Relaxed crystal structures

CaMnAl2O6 (R-3m), relaxed in r2SCAN+U:
{"group": "R-3m", "cell": {"a": 3.04, "c": 43.546}, "sites": [["Ca", "3a", 0, 0, 0], ["Mn", "3b", 0, 0, 0.5], ["Al", "6c", 0, 0, 0.2623], ["O", "6c", 0, 0, 0.1464], ["O", "6c", 0, 0, 0.3012], ["O", "6c", 0, 0, 0.4169]]}

CaMnAl2O6 (C2/m), relaxed in r2SCAN+U:
{"group": "C2/m", "cell": {"a": 4.869, "b": 8.472, "c": 5.743, "beta": 106.25}, "sites": [["Ca", "2c", 0, 0, 0.5], ["Mn", "2b", 0, 0.5, 0], ["Al", "4g", 0, 0.1688, 0], ["O", "4i", 0.2222, 0, 0.1805], ["O", "8j", 0.2292, 0.3354, 0.1796]]}

CaMnAl2O6 (C2/c), relaxed in r2SCAN+U:
{"group": "C2/c", "cell": {"a": 9.842, "b": 8.615, "c": 5.355, "beta": 105.35}, "sites": [["Ca", "4e", 0, 0.324, 0.25], ["Mn", "4e", 0, 0.9118, 0.25], ["Al", "8f", 0.2903, 0.0975, 0.2059], ["O", "8f", 0.1016, 0.0863, 0.1164], ["O", "8f", 0.3738, 0.2742, 0.3229], ["O", "8f", 0.3572, 0.0258, 0.9645]]}

CaMnAl2O6 (P21/c), relaxed in r2SCAN+U:
{"group": "P2_1/a", "cell": {"a": 10.511, "b": 10.401, "c": 8.454, "beta": 122.29}, "sites": [["Ca", "4e", 0.7576, 0.6615, 0.6112], ["Ca", "4e", 0.7615, 0.6578, 0.2394], ["Mn", "4e", 0.417, 0.098, 0.0317], ["Mn", "4e", 0.4359, 0.6154, 0.0397], ["Al", "4e", 0.4201, 0.102, 0.3646], ["Al", "4e", 0.414, 0.1041, 0.6883], ["Al", "4e", 0.4374, 0.6075, 0.3783], ["Al", "4e", 0.4498, 0.6121, 0.7134], ["O", "4e", 0.199, 0.144, 0.2214], ["O", "4e", 0.2023, 0.1525, 0.5518], ["O", "4e", 0.202, 0.1475, 0.8815], ["O", "4e", 0.111, 0.4825, 0.1577], ["O", "4e", 0.1167, 0.4791, 0.4945], ["O", "4e", 0.1114, 0.4832, 0.8233], ["O", "4e", 0.5268, 0.7852, 0.4348], ["O", "4e", 0.5227, 0.7875, 0.7657], ["O", "4e", 0.5337, 0.7847, 0.1051], ["O", "4e", 0.4244, 0.4285, 0.3673], ["O", "4e", 0.4249, 0.4251, 0.7026], ["O", "4e", 0.423, 0.4306, 0.0298]]}

CaMnAl2O6 (P212121), relaxed in r2SCAN+U:
{"group": "P2_12_12_1", "cell": {"a": 8.889, "b": 10.393, "c": 8.467}, "sites": [["Ca", "4a", 0.5089, 0.6604, 0.1431], ["Ca", "4a", 0.5101, 0.6598, 0.5212], ["Mn", "4a", 0.1693, 0.0999, 0.4999], ["Mn", "4a", 0.1916, 0.6066, 0.5004], ["Al", "4a", 0.1681, 0.1034, 0.8311], ["Al", "4a", 0.1625, 0.0997, 0.1686], ["Al", "4a", 0.1994, 0.6124, 0.8318], ["Al", "4a", 0.1786, 0.6197, 0.1663], ["O", "4a", 0.951, 0.1504, 0.8324], ["O", "4a", 0.9528, 0.1474, 0.1651], ["O", "4a", 0.951, 0.1468, 0.5041], ["O", "4a", 0.8653, 0.4793, 0.8335], ["O", "4a", 0.8626, 0.4829, 0.1661], ["O", "4a", 0.8608, 0.4836, 0.5005], ["O", "4a", 0.2716, 0.7876, 0.8325], ["O", "4a", 0.2826, 0.784, 0.1678], ["O", "4a", 0.2776, 0.7851, 0.5004], ["O", "4a", 0.1732, 0.4263, 0.8343], ["O", "4a", 0.1742, 0.4315, 0.1643], ["O", "4a", 0.1753, 0.4278, 0.5007]]}

CaMnAl2O6 (Cmcm), relaxed in r2SCAN+U:
{"group": "Cmcm", "cell": {"a": 8.466, "b": 4.866, "c": 11.049}, "sites": [["Ca", "4c", 0, 0.6652, 0.25], ["Mn", "4a", 0, 0, 0], ["Al", "8e", 0.3312, 0, 0], ["O", "8f", 0, 0.3375, 0.0901], ["O", "16h", 0.3355, 0.33, 0.0897]]}

CaMnAl2O6 (P21), relaxed in r2SCAN+U:
{"group": "P2_1", "cell": {"a": 10.397, "b": 8.461, "c": 8.887, "beta": 90.07}, "sites": [["Ca", "2a", 0.6601, 0.143, 0.7591], ["Ca", "2a", 0.6582, 0.5238, 0.758], ["Ca", "2a", 0.8384, 0.856, 0.2608], ["Ca", "2a", 0.8412, 0.4788, 0.2582], ["Mn", "2a", 0.1002, 0.8326, 0.419], ["Mn", "2a", 0.6106, 0.8321, 0.4505], ["Mn", "2a", 0.4021, 0.8329, 0.9166], ["Mn", "2a", 0.8845, 0.8342, 0.9369], ["Al", "2a", 0.1041, 0.5006, 0.4177], ["Al", "2a", 0.1, 0.1682, 0.4123], ["Al", "2a", 0.6065, 0.4999, 0.4349], ["Al", "2a", 0.6197, 0.1674, 0.4293], ["Al", "2a", 0.3957, 0.5013, 0.9178], ["Al", "2a", 0.396, 0.1685, 0.9183], ["Al", "2a", 0.8929, 0.5003, 0.9352], ["Al", "2a", 0.8873, 0.1684, 0.9501], ["O", "2a", 0.1544, 0.8345, 0.2009], ["O", "2a", 0.1465, 0.1626, 0.2025], ["O", "2a", 0.1428, 0.5055, 0.2009], ["O", "2a", 0.4776, 0.834, 0.1143], ["O", "2a", 0.4836, 0.1676, 0.1121], ["O", "2a", 0.4853, 0.5011, 0.1119], ["O", "2a", 0.7877, 0.8334, 0.5217], ["O", "2a", 0.7842, 0.164, 0.5325], ["O", "2a", 0.7844, 0.5019, 0.5266], ["O", "2a", 0.4263, 0.8331, 0.4233], ["O", "2a", 0.4319, 0.1656, 0.4254], ["O", "2a", 0.4268, 0.4992, 0.4251], ["O", "2a", 0.3491, 0.1646, 0.7018], ["O", "2a", 0.3506, 0.8369, 0.702], ["O", "2a", 0.3561, 0.4979, 0.7019], ["O", "2a", 0.0204, 0.1676, 0.6154], ["O", "2a", 0.0179, 0.8341, 0.6105], ["O", "2a", 0.0153, 0.4996, 0.6128], ["O", "2a", 0.7133, 0.1654, 0.0213], ["O", "2a", 0.714, 0.8347, 0.0338], ["O", "2a", 0.7167, 0.502, 0.0264], ["O", "2a", 0.0737, 0.1691, 0.9235], ["O", "2a", 0.0681, 0.8355, 0.9243], ["O", "2a", 0.0731, 0.498, 0.925]]}

CaMnAl2O6 (P21/c), relaxed in r2SCAN+U:
{"group": "P2_1/n", "cell": {"a": 8.467, "b": 8.895, "c": 10.394, "beta": 89.85}, "sites": [["Ca", "4e", 0.3937, 0.7579, 0.6598], ["Ca", "4e", 0.7725, 0.7609, 0.6602], ["Mn", "4e", 0.7486, 0.4196, 0.1], ["Mn", "4e", 0.7491, 0.442, 0.6066], ["Al", "4e", 0.0809, 0.4182, 0.1041], ["Al", "4e", 0.4182, 0.4116, 0.0989], ["Al", "4e", 0.0821, 0.448, 0.6139], ["Al", "4e", 0.4161, 0.4293, 0.6183], ["O", "4e", 0.0839, 0.2037, 0.1443], ["O", "4e", 0.4164, 0.2003, 0.153], ["O", "4e", 0.7459, 0.2013, 0.1468], ["O", "4e", 0.0845, 0.1118, 0.4831], ["O", "4e", 0.4167, 0.1156, 0.479], ["O", "4e", 0.7487, 0.1109, 0.4835], ["O", "4e", 0.0826, 0.5208, 0.7874], ["O", "4e", 0.4182, 0.5332, 0.7843], ["O", "4e", 0.7494, 0.528, 0.7851], ["O", "4e", 0.086, 0.4257, 0.43], ["O", "4e", 0.4164, 0.4217, 0.4274], ["O", "4e", 0.7477, 0.4265, 0.4278]]}

CaMnAl2O6 (C2/m), relaxed in r2SCAN+U+rVV10:
{"group": "C2/m", "cell": {"a": 4.86, "b": 8.455, "c": 5.715, "beta": 106.3}, "sites": [["Ca", "2c", 0, 0, 0.5], ["Mn", "2b", 0, 0.5, 0], ["Al", "4g", 0, 0.1689, 0], ["O", "4i", 0.2227, 0, 0.1813], ["O", "8j", 0.2293, 0.3352, 0.1807]]}

CaMnAl2O6 (P21/c), relaxed in r2SCAN+U+rVV10:
{"group": "P2_1/n", "cell": {"a": 8.452, "b": 8.868, "c": 10.366, "beta": 89.86}, "sites": [["Ca", "4e", 0.3943, 0.758, 0.6598], ["Ca", "4e", 0.772, 0.761, 0.6602], ["Mn", "4e", 0.7485, 0.4195, 0.1001], ["Mn", "4e", 0.7491, 0.442, 0.6067], ["Al", "4e", 0.081, 0.418, 0.1042], ["Al", "4e", 0.4182, 0.4116, 0.0989], ["Al", "4e", 0.0821, 0.4481, 0.6139], ["Al", "4e", 0.416, 0.4292, 0.6185], ["O", "4e", 0.0839, 0.2039, 0.1445], ["O", "4e", 0.4165, 0.2004, 0.1533], ["O", "4e", 0.7458, 0.2016, 0.147], ["O", "4e", 0.0844, 0.1121, 0.4829], ["O", "4e", 0.4167, 0.1158, 0.4787], ["O", "4e", 0.7489, 0.1113, 0.4833], ["O", "4e", 0.0827, 0.521, 0.7873], ["O", "4e", 0.4183, 0.5328, 0.7842], ["O", "4e", 0.7493, 0.5279, 0.7849], ["O", "4e", 0.0859, 0.4252, 0.43], ["O", "4e", 0.4163, 0.4213, 0.4275], ["O", "4e", 0.7479, 0.426, 0.4277]]}

CaMnAl2O6 (P3112), relaxed in r2SCAN+U:
{"group": "P3_112", "cell": {"a": 4.883, "c": 16.556}, "sites": [["Ca", "3b", 0.2231, 0.7769, "5/6"], ["Mn", "3a", 0.2216, 0.7784, "1/3"], ["Al", "3a", 0.5589, 0.4411, "1/3"], ["Al", "3a", 0.8901, 0.1099, "1/3"], ["O", "6c", 0.2284, 0.4514, 0.3939], ["O", "6c", 0.5577, 0.1063, 0.3931], ["O", "6c", 0.8823, 0.7769, 0.3926]]}

CaMnAl2O6 (C2), relaxed in r2SCAN+U:
{"group": "C2", "cell": {"a": 4.889, "b": 8.447, "c": 5.755, "beta": 106.47}, "sites": [["Ca", "2a", 0, 0, 0], ["Mn", "2b", 0, 0.8333, 0.5], ["Al", "2b", 0, 0.1705, 0.5], ["Al", "2b", 0, 0.5017, 0.5], ["O", "4c", 0.2207, 0.0002, 0.6818], ["O", "4c", 0.2279, 0.3373, 0.6792], ["O", "4c", 0.2298, 0.6644, 0.6779]]}
